Relaxed point defects in Cu2SnBeS4 (I-4)

Each is one defect in a periodic cell, named by the atoms that it adds and removes. Nearby atoms may have rearranged, and its site needn't be the most stable one. Unless it was free, the lattice is the bulk crystal's, which may come from another functional.

Be in place of one Sn atom (Be7Cu12S24Sn5, charge -1, atomic moments summing to 0.9 μB), relaxed in r2SCAN+rVV10:
48
Lattice="2.6429 -7.9287 -5.1989 2.6429 7.9287 -5.1989 7.9287 -2.6429 5.1989" pbc="T T T"
Cu 5.333 -2.58 -7.703
Be 7.833 -0.039 -7.692
Cu 5.237 2.586 -7.712
S 3.829 -3.98 -6.617
S 6.597 -1.149 -6.452
S 3.988 1.144 -6.466
Cu 2.721 2.589 -5.25
Sn 5.3 -5.295 -5.202
Cu 7.892 -2.577 -5.234
Be 5.286 0.004 -5.174
Sn 10.569 0 -5.185
Cu 7.851 2.586 -5.173
Sn 5.282 5.279 -5.206
Cu 2.71 -2.596 -5.146
S 4.147 -1.325 -3.939
S 6.424 1.329 -3.932
S 3.967 -6.727 -3.755
S 6.599 -3.815 -3.778
S 11.903 -3.837 -3.777
S 9.301 -1.475 -3.753
S 3.952 3.85 -3.765
Be 5.238 -2.558 -2.677
Cu 2.696 -0.057 -2.715
Cu 7.86 0.029 -2.705
Be 5.303 2.561 -2.691
Cu 7.925 -5.271 -2.585
Be 10.57 2.628 -2.608
Cu 7.92 5.28 -2.597
Be 10.664 -2.608 -2.503
S 1.206 -1.331 -1.458
S 4.077 1.309 -1.456
S 9.384 1.3 -1.453
S 9.396 -9.238 -1.424
S 6.478 -6.62 -1.415
S 9.405 -3.957 -1.417
S 4.107 -3.921 -1.443
S 6.478 -1.317 -1.433
S 6.433 3.937 -1.444
Sn 7.913 -2.658 -0.018
Cu 0.035 -0.007 0.005
Cu 5.258 -0.008 -0.001
Sn 7.939 2.657 -0.031
S 9.27 -6.478 1.43
S 6.597 -4.127 1.411
S 9.242 -1.185 1.394
S 6.622 1.19 1.409
S 3.91 -1.172 1.454
Be 7.939 -0.001 2.591

Sn in place of one S atom (Be6Cu12S23Sn7, charge -2), relaxed in r2SCAN+rVV10:
48
Lattice="2.6429 -7.9287 -5.1989 2.6429 7.9287 -5.1989 7.9287 -2.6429 5.1989" pbc="T T T"
Cu 5.419 -2.6 -7.873
Cu 4.697 2.814 -7.596
Be 8.04 -0.048 -7.544
S 3.915 -3.914 -6.715
S 6.801 -1.404 -6.499
S 3.692 1.191 -6.464
Sn 5.313 -5.357 -5.255
Cu 2.713 -2.668 -5.239
Cu 8.095 -2.672 -5.169
Sn 5.317 -0.072 -5.132
Cu 2.689 2.785 -5.142
S 6.741 -3.879 -3.883
S 4.118 3.943 -3.862
S 6.621 1.469 -3.796
S 11.833 -3.849 -3.748
S 3.992 -1.529 -3.731
S 9.324 -1.442 -3.731
Sn 3.765 -6.714 -3.5
Be 5.314 -2.902 -2.741
Be 5.284 2.692 -2.692
Cu 7.907 -5.364 -2.587
Be 10.518 -2.708 -2.563
Cu 2.629 0.009 -2.564
Cu 7.898 -0.02 -2.569
S 4.169 -4.519 -1.94
S 9.394 -9.138 -1.491
S 6.394 -1.437 -1.473
S 4.19 1.357 -1.537
S 6.532 3.958 -1.473
S 9.342 -4.003 -1.407
S 1.116 -1.239 -1.362
S 9.378 1.374 -1.432
S 6.531 -6.637 -1.279
Sn 3.033 -2.587 -0.208
Cu 10.3 5.251 -0.091
Cu 5.247 -5.224 -0.034
Sn 7.918 -2.607 -0.005
Cu 5.246 -0.028 -0.033
Sn 7.893 2.628 0.006
Sn 8.053 -7.894 0.088
S 6.518 -4.018 1.382
S 9.256 -1.146 1.398
S 6.606 1.147 1.393
S 9.151 -6.221 1.458
S 3.948 -1.034 1.566
Be 7.841 -5.096 2.646
Cu 5.259 -2.552 2.579
Be 7.984 0.071 2.577

Sn in place of one S atom (Be6Cu12S23Sn7, charge -1, atomic moments summing to 0.7 μB), loosely relaxed in r2SCAN+rVV10:
48
Lattice="2.6429 -7.9287 -5.1989 2.6429 7.9287 -5.1989 7.9287 -2.6429 5.1989" pbc="T T T"
Cu 5.403 -2.59 -7.877
Be 8.068 -0.121 -7.469
Cu 4.714 2.855 -7.5
S 3.897 -3.885 -6.723
S 6.769 -1.408 -6.488
S 3.702 1.181 -6.477
Sn 5.3 -5.324 -5.288
Cu 2.696 -2.659 -5.225
Cu 8.105 -2.665 -5.177
Cu 2.681 2.761 -5.162
Sn 5.303 -0.066 -5.106
S 6.744 -3.864 -3.897
S 4.088 3.928 -3.855
S 11.837 -3.843 -3.766
S 6.621 1.48 -3.797
S 3.99 -1.536 -3.725
S 9.316 -1.443 -3.719
Sn 3.782 -6.711 -3.479
Be 5.33 -2.882 -2.738
Be 5.284 2.694 -2.683
Cu 7.908 -5.354 -2.606
Be 10.518 -2.718 -2.569
Cu 2.635 0.014 -2.58
Cu 7.88 -0.025 -2.566
S 4.208 -4.519 -1.924
S 9.425 -9.142 -1.458
S 6.384 -1.43 -1.467
S 4.182 1.362 -1.523
S 6.539 3.981 -1.492
S 9.34 -4.008 -1.412
S 1.111 -1.242 -1.399
S 9.369 1.364 -1.44
S 6.55 -6.658 -1.289
Sn 2.955 -2.623 -0.212
Cu 10.345 5.248 -0.087
Cu 5.263 -5.239 -0.034
Sn 7.92 -2.604 -0.027
Cu 5.26 -0.012 -0.028
Sn 7.893 2.64 -0.016
Sn 8.031 -7.917 0.095
S 6.525 -4.015 1.376
S 9.246 -1.148 1.391
S 6.616 1.161 1.389
S 9.163 -6.273 1.456
S 3.922 -1.035 1.524
Be 7.831 -5.123 2.631
Cu 5.296 -2.503 2.577
Be 7.99 0.083 2.571

Sn in place of one Cu atom (Be6Cu11S24Sn7, charge +3), relaxed in r2SCAN+rVV10:
48
Lattice="2.6429 -7.9287 -5.1989 2.6429 7.9287 -5.1989 7.9287 -2.6429 5.1989" pbc="T T T"
Sn 5.285 -0.005 -10.387
Cu 5.297 -2.677 -7.785
Be 7.959 -0.062 -7.733
S 3.793 -3.955 -6.633
S 6.725 -1.316 -6.627
S 3.847 1.314 -6.638
Sn 5.414 -5.148 -5.32
Cu 7.889 -2.652 -5.196
Cu 2.64 -2.629 -5.194
Sn 5.289 0.011 -5.193
Cu 2.648 2.599 -5.197
Cu 7.925 2.662 -5.175
Sn 10.421 0.091 -5.088
Sn 5.399 5.174 -5.104
S 3.983 -1.467 -3.797
S 9.216 -1.493 -3.765
S 6.608 1.456 -3.783
S 3.954 3.795 -3.781
S 4.062 -6.609 -3.725
S 11.773 -3.952 -3.724
S 6.608 -3.814 -3.735
Cu 2.709 0.025 -2.657
Be 10.506 2.609 -2.666
Cu 7.929 -5.264 -2.573
Cu 2.631 -5.226 -2.572
Be 5.292 -2.603 -2.605
Cu 7.914 -0.007 -2.583
Be 5.286 2.612 -2.634
Cu 7.877 5.249 -2.605
Be 10.51 -2.582 -2.526
S 9.266 -9.153 -1.477
S 1.314 -1.401 -1.497
S 6.452 -6.589 -1.442
S 4.135 -3.953 -1.449
S 9.389 -3.951 -1.416
S 6.464 -1.318 -1.415
S 4.131 1.307 -1.432
S 9.427 1.295 -1.442
S 6.419 3.952 -1.429
Sn 7.82 2.5 -0.138
Sn 7.922 -2.631 -0.021
Cu 5.3 -0.003 0.02
S 9.242 -6.445 1.415
S 6.612 -4.081 1.422
S 3.966 -1.162 1.438
S 9.242 -1.198 1.417
S 6.598 1.189 1.451
Be 7.995 0.04 2.516

Sn in place of one Cu atom (Be6Cu11S24Sn7, charge +1), loosely relaxed in r2SCAN+rVV10:
48
Lattice="2.6429 -7.9287 -5.1989 2.6429 7.9287 -5.1989 7.9287 -2.6429 5.1989" pbc="T T T"
Cu 5.289 -2.664 -7.785
Sn 5.318 2.606 -7.734
S 6.741 -1.313 -6.651
S 3.83 -3.981 -6.613
S 3.554 1.07 -6.39
Sn 5.389 -5.259 -5.296
Sn 10.466 -0.035 -5.277
Cu 7.901 -2.651 -5.206
Cu 2.705 -2.606 -5.207
Sn 5.291 -0.097 -5.162
Cu 7.951 2.612 -5.155
S 4.195 -6.962 -4.056
S 6.59 -3.826 -3.765
S 11.87 -3.845 -3.76
S 9.246 -1.479 -3.782
S 6.592 1.447 -3.812
S 3.996 3.831 -3.789
S 3.984 -1.492 -3.712
Be 5.335 -7.969 -2.621
Cu 7.884 -5.337 -2.626
Be 10.481 -2.755 -2.613
Be 5.379 -2.55 -2.572
Cu 2.648 0.013 -2.587
Cu 7.972 0.055 -2.633
Be 5.318 2.641 -2.632
Be 10.502 2.707 -2.604
Cu 7.925 5.28 -2.561
S 6.394 -6.607 -1.461
S 1.19 -1.343 -1.464
S 4.166 1.321 -1.476
S 9.368 -9.222 -1.406
S 9.313 -4.039 -1.443
S 6.565 -1.244 -1.427
S 9.402 1.359 -1.44
S 6.462 3.943 -1.419
S 4.325 -3.687 -1.185
Sn 7.949 -2.634 -0.001
Cu 5.301 -0.001 0.007
Sn 7.916 2.632 -0.004
Cu 10.494 5.218 -0.047
Sn 2.618 -2.531 0.07
Cu 10.508 0.078 0.053
S 9.039 -6.293 1.24
S 6.587 -4.052 1.44
S 6.625 1.177 1.431
S 4.027 -1.18 1.471
S 9.222 -1.173 1.465
Be 7.913 -0.003 2.615

Sn in place of one Cu atom (Be6Cu11S24Sn7, charge +2, atomic moments summing to 0.7 μB), relaxed in r2SCAN+rVV10:
48
Lattice="2.6429 -7.9287 -5.1989 2.6429 7.9287 -5.1989 7.9287 -2.6429 5.1989" pbc="T T T"
Cu 5.28 -2.657 -7.791
Sn 5.301 2.626 -7.77
S 6.75 -1.322 -6.653
S 3.81 -3.966 -6.626
S 3.645 1.12 -6.445
Sn 5.397 -5.206 -5.316
Sn 10.474 -0.075 -5.296
Cu 7.913 -2.658 -5.204
Cu 2.671 -2.622 -5.199
Sn 5.345 -0.103 -5.125
Cu 7.956 2.621 -5.149
Sn 5.212 5.392 -5.093
S 4.137 -6.881 -3.989
S 6.601 -3.822 -3.755
S 11.871 -3.844 -3.776
S 9.24 -1.47 -3.776
S 6.603 1.459 -3.785
S 3.97 3.809 -3.773
S 3.965 -1.483 -3.731
Be 5.335 -7.956 -2.586
Cu 7.926 -5.312 -2.621
Be 10.496 -2.741 -2.65
Be 5.357 -2.567 -2.608
Cu 2.645 0.016 -2.578
Cu 7.945 0.031 -2.611
Be 5.308 2.64 -2.613
Be 10.499 2.691 -2.57
Cu 7.928 5.281 -2.587
S 1.184 -1.331 -1.453
S 4.151 1.316 -1.455
S 9.39 -9.24 -1.44
S 6.434 -6.592 -1.449
S 9.35 -3.994 -1.427
S 6.517 -1.286 -1.421
S 9.393 1.339 -1.427
S 6.467 3.951 -1.43
S 4.259 -3.756 -1.225
Sn 7.94 -2.63 -0.001
Cu 5.302 0 0.013
Cu 10.519 0.027 0.036
Sn 7.915 2.637 -0.012
Cu 10.514 5.244 -0.03
S 9.075 -6.359 1.27
S 6.612 -4.071 1.431
S 6.626 1.184 1.42
S 3.997 -1.166 1.455
S 9.231 -1.188 1.451
Be 7.922 0.005 2.584

Sn in place of one Be atom (Be5Cu12S24Sn7, charge +2), relaxed in r2SCAN+rVV10:
48
Lattice="2.6429 -7.9287 -5.1989 2.6429 7.9287 -5.1989 7.9287 -2.6429 5.1989" pbc="T T T"
Be 7.935 -0.007 -7.792
Cu 5.265 2.654 -7.8
Cu 5.259 -2.605 -7.738
S 3.827 -3.969 -6.626
S 6.793 -1.358 -6.631
S 3.811 1.318 -6.636
Sn 5.21 -0.123 -5.319
Cu 2.65 -7.907 -5.171
Sn 5.169 -5.229 -5.081
Cu 7.921 -2.597 -5.101
S 6.757 1.299 -3.997
S 3.802 3.97 -3.973
S 6.604 -3.825 -3.752
S 3.966 -1.467 -3.765
S 9.294 -1.437 -3.76
S 3.946 -6.771 -3.719
S 11.91 -3.791 -3.738
Cu 2.572 -0.038 -2.657
Cu 7.938 -5.275 -2.582
Be 5.296 -2.638 -2.6
Be 10.557 -2.642 -2.595
Cu 7.935 -0.052 -2.582
Sn 5.287 2.63 -2.591
S 6.495 -6.635 -1.457
S 4.102 -3.955 -1.454
S 1.119 -1.306 -1.453
S 9.354 1.345 -1.484
S 9.422 -9.215 -1.399
S 9.394 -3.954 -1.427
S 6.464 -1.332 -1.422
S 3.921 1.147 -1.232
S 6.654 4.119 -1.238
Cu 5.363 -5.244 -0.083
Sn 2.686 -2.539 -0.125
Cu 10.471 -0.035 -0.079
Sn 7.945 -7.91 -0.004
Cu 10.566 -5.287 0.003
Sn 7.943 -2.642 -0.023
Cu 5.315 -0.095 0.09
Sn 8.045 2.58 0.114
S 9.238 -6.461 1.423
S 6.621 -4.09 1.396
S 9.218 -1.171 1.415
S 6.609 1.181 1.44
S 3.941 -1.232 1.469
Be 7.918 -5.283 2.554
Cu 5.392 -2.591 2.588
Be 7.922 -0.002 2.605

Sn in place of one Be atom (Be5Cu12S24Sn7, charge +1, atomic moments summing to 0.7 μB), loosely relaxed in r2SCAN+rVV10:
48
Lattice="2.6429 -7.9287 -5.1989 2.6429 7.9287 -5.1989 7.9287 -2.6429 5.1989" pbc="T T T"
Be 7.937 -0.026 -7.788
Cu 5.247 2.672 -7.763
Cu 5.273 -2.609 -7.744
S 3.857 -3.965 -6.616
S 6.813 -1.386 -6.631
S 3.807 1.306 -6.615
Sn 5.257 -0.104 -5.318
Cu 2.656 -7.914 -5.17
Sn 5.171 -5.293 -5.072
Cu 7.934 -2.609 -5.089
S 6.78 1.28 -4.02
S 3.751 4.031 -4.048
S 6.592 -3.833 -3.764
S 3.974 -1.458 -3.784
S 3.916 -6.776 -3.669
S 11.926 -3.777 -3.708
S 9.305 -1.433 -3.74
Cu 2.575 -0.027 -2.681
Cu 7.947 -5.284 -2.603
Be 5.287 -2.638 -2.612
Be 10.569 -2.638 -2.59
Cu 7.918 -0.058 -2.586
Sn 5.25 2.645 -2.549
S 6.506 -6.641 -1.469
S 4.086 -3.924 -1.452
S 1.091 -1.295 -1.501
S 9.328 1.343 -1.502
S 9.445 -9.199 -1.404
S 9.393 -3.956 -1.437
S 6.461 -1.334 -1.428
S 6.741 4.177 -1.187
S 3.847 1.036 -1.149
Cu 5.333 -5.241 -0.106
Sn 2.64 -2.512 -0.129
Cu 10.466 -0.032 -0.091
Sn 7.937 -7.923 -0.013
Cu 10.563 -5.29 -0.002
Sn 7.94 -2.642 -0.025
Cu 5.344 -0.104 0.113
Sn 8.064 2.621 0.102
S 9.229 -6.464 1.419
S 6.605 -4.099 1.372
S 9.219 -1.16 1.404
S 6.644 1.188 1.432
S 3.941 -1.256 1.479
Be 7.894 -5.292 2.546
Cu 5.412 -2.596 2.582
Be 7.944 0.02 2.612

Cu in place of one Be atom (Be11Cu25S48Sn12, charge -1), relaxed in r2SCAN+rVV10:
96
Lattice="-7.9287 -7.9287 -5.1989 7.9287 -7.9287 -5.1989 5.2858 -5.2858 10.3978" pbc="T T T"
S 1.323 -14.675 -8.976
Cu -0.004 -13.222 -7.792
S 1.456 -17.198 -6.662
S -3.845 -11.874 -6.659
S 1.448 -11.871 -6.615
Cu 2.684 -13.218 -5.253
Sn 0.048 -15.859 -5.205
Sn -0.048 -10.575 -5.2
Sn 5.271 -10.576 -5.191
Cu 2.633 -7.943 -5.189
Cu 7.911 -7.926 -5.199
S 1.414 -14.466 -3.854
S 3.988 -17.343 -3.781
S -1.398 -11.97 -3.833
S 3.966 -12.032 -3.782
S -3.992 -9.111 -3.795
S 1.301 -9.137 -3.778
S 6.589 -9.117 -3.772
S -1.301 -6.763 -3.775
S 3.983 -6.753 -3.777
Cu 2.652 -15.899 -2.6
Cu 0.007 -13.24 -2.599
Be 5.263 -13.223 -2.597
Cu -2.673 -10.559 -2.59
Cu 2.671 -10.559 -2.577
Cu 7.909 -10.603 -2.612
Be 0.002 -7.96 -2.6
Be -5.298 -7.948 -2.618
Be 5.299 -7.915 -2.585
Cu -2.636 -5.293 -2.61
Cu 2.628 -5.319 -2.595
S -4.087 -6.648 -1.461
S 4.098 -19.805 -1.42
S 4.087 -14.522 -1.42
S 6.454 -11.916 -1.424
S 1.244 -11.823 -1.351
S -1.184 -9.257 -1.413
S 4.128 -9.222 -1.413
S 1.174 -6.65 -1.416
S 6.475 -6.621 -1.407
S -1.192 -3.966 -1.407
Sn 2.64 -18.494 0.004
Cu 5.286 -15.846 -0.005
Sn 2.651 -13.163 0.004
Sn 7.928 -13.204 0.003
Cu 0.011 -10.551 0.045
Cu 5.299 -10.571 0.005
Cu 10.557 -10.57 -0.006
Sn -2.648 -7.944 -0.005
Sn 2.65 -7.941 0.011
Cu -0.001 -5.313 0.003
Cu 5.252 -5.269 -0.022
Sn 2.641 -2.655 -0.015
S 3.956 -17.038 1.424
S 1.347 -14.663 1.411
S 6.624 -14.672 1.422
S -1.342 -11.774 1.421
S 9.231 -11.744 1.433
S 6.633 -9.375 1.421
S -1.352 -6.474 1.429
S 3.955 -6.471 1.421
S 1.338 -4.122 1.415
S 3.974 -11.736 1.454
S 1.338 -9.368 1.464
Be 7.914 -15.861 2.612
Be 2.641 -15.84 2.584
Cu -0.007 -13.237 2.593
Cu 5.303 -13.214 2.608
Cu 10.563 -13.205 2.604
Be -2.634 -10.589 2.591
Be 2.641 -10.579 2.616
Be 7.923 -10.554 2.606
Cu 5.25 -7.96 2.604
Cu -0.015 -7.916 2.62
Be 2.654 -5.288 2.605
S 9.103 -14.553 3.782
S 3.818 -14.53 3.751
S 1.446 -11.89 3.774
S 6.759 -11.872 3.787
S -1.468 -9.271 3.782
S 3.801 -9.279 3.8
S 9.106 -9.258 3.796
S 6.677 -6.703 3.846
S 1.461 -6.589 3.786
S 3.827 -3.993 3.792
Cu 2.643 -13.211 5.196
Sn -0.007 -10.579 5.2
Sn 5.287 -10.577 5.203
Cu 2.626 -7.936 5.214
Sn 5.288 -5.341 5.202
Cu 7.924 -7.952 5.255
S 1.293 -9.121 6.634
S 6.573 -9.139 6.655
S 3.948 -6.757 6.655
Be 5.263 -7.94 7.811
S 6.45 -6.627 8.978
